Relaxed structures: Ima2 Ba2In2O5(100) on I4/mmm BaO2(001)

2 cells of Ba2In2O5(100) on 5 of BaO2(001), with [011] along [120]; the film is strained by +0.5% and −1.9% in the plane and +1.0% along its normal. The learned potential PET-MAD placed the film on the substrate, for up to three pairs of terminations. DFT then relaxed up to 6 Å on each side of the interface, with the rest of the substrate held and the rest of the film rigid, and the same atoms of each slab alone.

The interface (54 Ba, 24 In and 120 O atoms), relaxed in r2SCAN+rVV10:
198
Lattice="3.7904 7.5807 0 -7.5807 3.7904 0 0 0 60.48" pbc="T T F"
O -3.794 3.781 7.244
O -0.004 3.781 7.244
O -3.794 7.572 7.244
O -0.004 7.572 7.244
O 3.787 7.572 7.244
Ba -1.901 1.881 8.003
Ba -5.691 5.672 8.003
Ba -1.901 5.672 8.003
Ba 1.89 5.672 8.003
Ba -1.901 9.462 8.003
O -3.797 3.783 8.738
O -0.006 3.783 8.738
O -3.797 7.573 8.738
O -0.006 7.573 8.738
O 3.784 7.573 8.738
O -1.898 1.896 10.641
O -5.688 5.687 10.641
O -1.898 5.687 10.641
O 1.892 5.687 10.641
O -1.898 9.477 10.641
Ba -3.794 3.784 11.383
Ba -0.003 3.784 11.383
Ba -3.794 7.574 11.383
Ba -0.003 7.574 11.383
Ba 3.787 7.574 11.383
O -1.895 1.895 12.12
O -5.686 5.686 12.12
O -1.895 5.686 12.12
O 1.895 5.686 12.12
O -1.895 9.476 12.12
O 0 0 14.036
O -3.79 3.79 14.036
O 0 3.79 14.036
O -3.79 7.581 14.036
O 0 7.581 14.036
Ba -1.895 1.895 14.781
Ba -5.686 5.686 14.781
Ba -1.895 5.686 14.781
Ba 1.895 5.686 14.781
Ba -1.895 9.476 14.781
O 0 0 15.526
O -3.79 3.79 15.526
O 0 3.79 15.526
O -3.79 7.581 15.526
O 0 7.581 15.526
O -1.895 1.895 17.443
O -5.686 5.686 17.443
O -1.895 5.686 17.443
O 1.895 5.686 17.443
O -1.895 9.476 17.443
Ba 0 0 18.188
Ba -3.79 3.79 18.188
Ba 0 3.79 18.188
Ba -3.79 7.581 18.188
Ba 0 7.581 18.188
O -1.895 1.895 18.933
O -5.686 5.686 18.933
O -1.895 5.686 18.933
O 1.895 5.686 18.933
O -1.895 9.476 18.933
O 0 0 20.849
O -3.79 3.79 20.849
O 0 3.79 20.849
O -3.79 7.581 20.849
O 0 7.581 20.849
Ba -1.867 9.502 21.47
Ba -5.703 5.649 21.614
Ba -1.916 5.653 21.622
Ba 1.88 5.689 21.6
Ba -1.884 1.937 21.65
O -3.825 3.782 22.337
O 0.021 3.84 22.336
O -3.764 7.599 22.324
O -0.037 7.616 22.327
O -3.771 11.274 22.331
O -1.751 1.929 24.245
O -6.014 5.751 24.324
O 2.005 5.575 24.49
O -1.685 6.001 24.514
Ba -3.954 7.155 24.854
Ba 0.148 7.822 24.936
Ba -7.538 3.796 25.04
Ba -0.208 3.904 25.119
O -5.179 4.889 25.178
O -1.787 1.919 25.728
O -2.219 9.282 25.808
O 1.751 6.026 25.884
O -1.859 5.898 26.001
Ba -3.846 3.396 26.818
O -2.577 9.95 27.114
O -4.015 7.335 27.471
In -1.971 7.683 27.526
O -0.064 8.352 27.458
O 0.346 3.775 27.727
In 2.016 4.902 27.685
O -3.643 3.729 29.41
O 2.233 5.877 29.457
O -1.904 7.218 29.573
Ba -0.948 4.571 29.751
Ba -4.509 6.314 29.842
Ba 0.909 8.256 29.761
Ba -2.714 10.118 29.85
O 1.059 3.533 31.458
O -5.674 4.482 31.53
O -1.767 2.61 31.648
In -3.691 3.567 31.592
In 1.991 5.479 31.646
O -0.84 9.245 31.63
O 0.083 6.367 31.653
In -1.809 7.34 31.753
O 2.974 7.389 31.785
O -3.714 8.313 31.788
In 0.092 1.692 31.874
O -2.784 5.459 31.911
Ba -0.779 4.527 33.529
Ba -4.696 6.376 33.529
Ba 0.99 8.271 33.529
Ba -2.674 10.213 33.529
O 0.323 1.895 33.994
O -4.009 3.591 33.994
O 1.676 5.486 33.994
O -1.572 7.58 33.994
In -0.186 1.388 35.907
O -2.261 1.692 35.907
In -3.301 3.514 35.908
O -1.814 4.994 35.907
In 2.385 5.41 35.908
In -2.081 7.074 35.907
O -4.156 7.378 35.907
O -3.709 10.68 35.907
O 0.327 1.894 37.819
O -4.013 3.591 37.82
O 1.672 5.487 37.82
O -1.568 7.579 37.819
Ba -0.777 4.523 38.284
Ba -4.698 6.377 38.286
Ba 0.987 8.272 38.286
Ba -2.672 10.209 38.284
O -1.812 2.608 40.003
O -2.715 5.466 39.999
O 2.97 7.361 39.999
O -3.707 8.294 40.003
In 0.098 1.687 40.121
In -3.693 3.584 40.123
In 1.993 5.479 40.123
In -1.797 7.373 40.121
O 1.075 3.57 40.246
O -5.603 4.503 40.241
O 0.083 6.398 40.241
O -0.821 9.255 40.246
Ba -0.905 4.481 41.959
Ba -4.569 6.423 41.959
Ba 1.116 8.318 41.959
Ba -2.8 10.166 41.959
O -0.219 1.696 42.424
O -3.467 3.79 42.424
O 2.219 5.685 42.424
O -2.114 7.382 42.424
In 0.489 1.619 44.338
In -3.977 3.284 44.337
O -6.051 3.587 44.338
In 1.709 5.179 44.337
O -0.365 5.482 44.338
O -5.604 6.889 44.337
In -1.406 7.305 44.338
O 0.081 8.784 44.337
O -3.463 3.789 46.249
O 2.222 5.684 46.249
O -0.223 1.696 46.25
O -2.118 7.382 46.25
Ba -0.908 4.482 46.716
Ba -4.567 6.418 46.714
Ba 1.119 8.314 46.714
Ba -2.803 10.167 46.716
O 1.042 3.564 48.434
O -5.607 4.526 48.374
O 0.079 6.421 48.374
O -0.853 9.249 48.434
In 0.107 1.685 48.46
In -1.788 7.37 48.46
In -3.671 3.584 48.643
In 2.015 5.479 48.643
O -1.764 2.604 48.698
O -2.673 5.483 48.662
O 3.013 7.378 48.662
O -3.659 8.289 48.698
Ba -0.705 4.567 50.373
Ba -2.6 10.252 50.373
Ba -4.665 6.337 50.539
Ba 1.02 8.232 50.539
O -4.005 3.613 50.704
O 1.68 5.508 50.704
O 0.391 1.746 50.97
O -1.504 7.431 50.97
In -0.33 1.54 52.805
In -2.225 7.226 52.805
O -4.013 6.718 53.222
O 1.672 8.613 53.222

The strained slab of Ima2 Ba2In2O5(100) alone (24 Ba, 24 In and 60 O atoms), relaxed in r2SCAN+rVV10:
108
Lattice="3.7904 7.5807 0 -7.5807 3.7904 0 0 0 40.32" pbc="T T F"
O 0.901 3.519 7.325
O 2.877 7.507 7.254
In -0.035 1.734 7.38
In 1.536 5.708 7.606
O -0.176 6.554 8.155
O 2.571 5.208 9.28
O 0.05 1.645 9.421
O -3.59 3.599 9.364
Ba -0.989 4.487 9.602
Ba -4.802 6.357 9.641
Ba 0.99 8.444 9.597
Ba -2.785 10.365 9.643
O 0.072 6.408 11.369
O -0.908 9.209 11.358
In -3.709 3.579 11.475
O 1.053 3.579 11.459
O -5.633 4.513 11.526
In 2.003 5.46 11.478
In 0.054 1.694 11.622
O -2.738 5.52 11.553
O 2.936 7.343 11.616
O -3.68 8.276 11.641
In -1.795 7.36 11.732
O -1.836 2.611 11.764
Ba -0.776 4.525 13.387
Ba -4.693 6.374 13.387
Ba 0.993 8.269 13.387
Ba -2.671 10.21 13.387
O 0.326 1.892 13.852
O -4.006 3.589 13.852
O 1.679 5.484 13.852
O -1.569 7.578 13.852
In -0.183 1.386 15.766
O -2.258 1.69 15.766
In -3.298 3.512 15.767
O -1.811 4.992 15.765
In 2.388 5.407 15.767
In -2.079 7.071 15.766
O -4.153 7.375 15.766
O -3.706 10.677 15.765
O 0.33 1.891 17.678
O -4.01 3.589 17.679
O 1.675 5.484 17.679
O -1.565 7.577 17.678
Ba -0.774 4.521 18.143
Ba -4.695 6.375 18.145
Ba 0.99 8.27 18.145
Ba -2.669 10.206 18.143
O -1.809 2.606 19.862
O -2.713 5.463 19.857
O 2.973 7.358 19.857
O -3.704 8.291 19.862
In 0.101 1.684 19.98
In -3.69 3.581 19.981
In 1.995 5.476 19.981
In -1.795 7.37 19.98
O 1.077 3.567 20.104
O -5.6 4.501 20.1
O 0.086 6.396 20.1
O -0.818 9.253 20.104
Ba -0.902 4.478 21.817
Ba -4.566 6.42 21.817
Ba 1.119 8.315 21.817
Ba -2.798 10.164 21.817
O -0.216 1.694 22.282
O -3.464 3.787 22.282
O 2.222 5.683 22.282
O -2.111 7.379 22.282
In 0.492 1.617 24.197
In -3.974 3.281 24.196
O -6.048 3.585 24.196
In 1.712 5.176 24.196
O -0.362 5.48 24.196
O -5.601 6.887 24.195
In -1.403 7.302 24.197
O 0.084 8.782 24.195
O -0.22 1.694 26.109
O -3.46 3.787 26.108
O 2.225 5.682 26.108
O -2.115 7.379 26.109
Ba -0.905 4.479 26.575
Ba -4.564 6.416 26.573
Ba 1.122 8.311 26.573
Ba -2.8 10.165 26.575
O -5.604 4.524 28.233
O 0.082 6.419 28.233
In 0.11 1.682 28.318
O 1.045 3.561 28.292
In -1.785 7.368 28.318
O -0.851 9.247 28.292
In -3.668 3.581 28.502
O -2.67 5.481 28.52
In 2.017 5.476 28.502
O 3.016 7.376 28.52
O -1.761 2.601 28.557
O -3.657 8.287 28.557
Ba -0.702 4.564 30.232
Ba -2.597 10.25 30.232
Ba -4.663 6.335 30.398
Ba 1.023 8.23 30.398
O -4.003 3.611 30.563
O 1.683 5.506 30.563
O 0.394 1.743 30.828
O -1.502 7.429 30.828
In -0.327 1.537 32.663
In -2.222 7.223 32.663
O -4.01 6.715 33.081
O 1.675 8.61 33.081
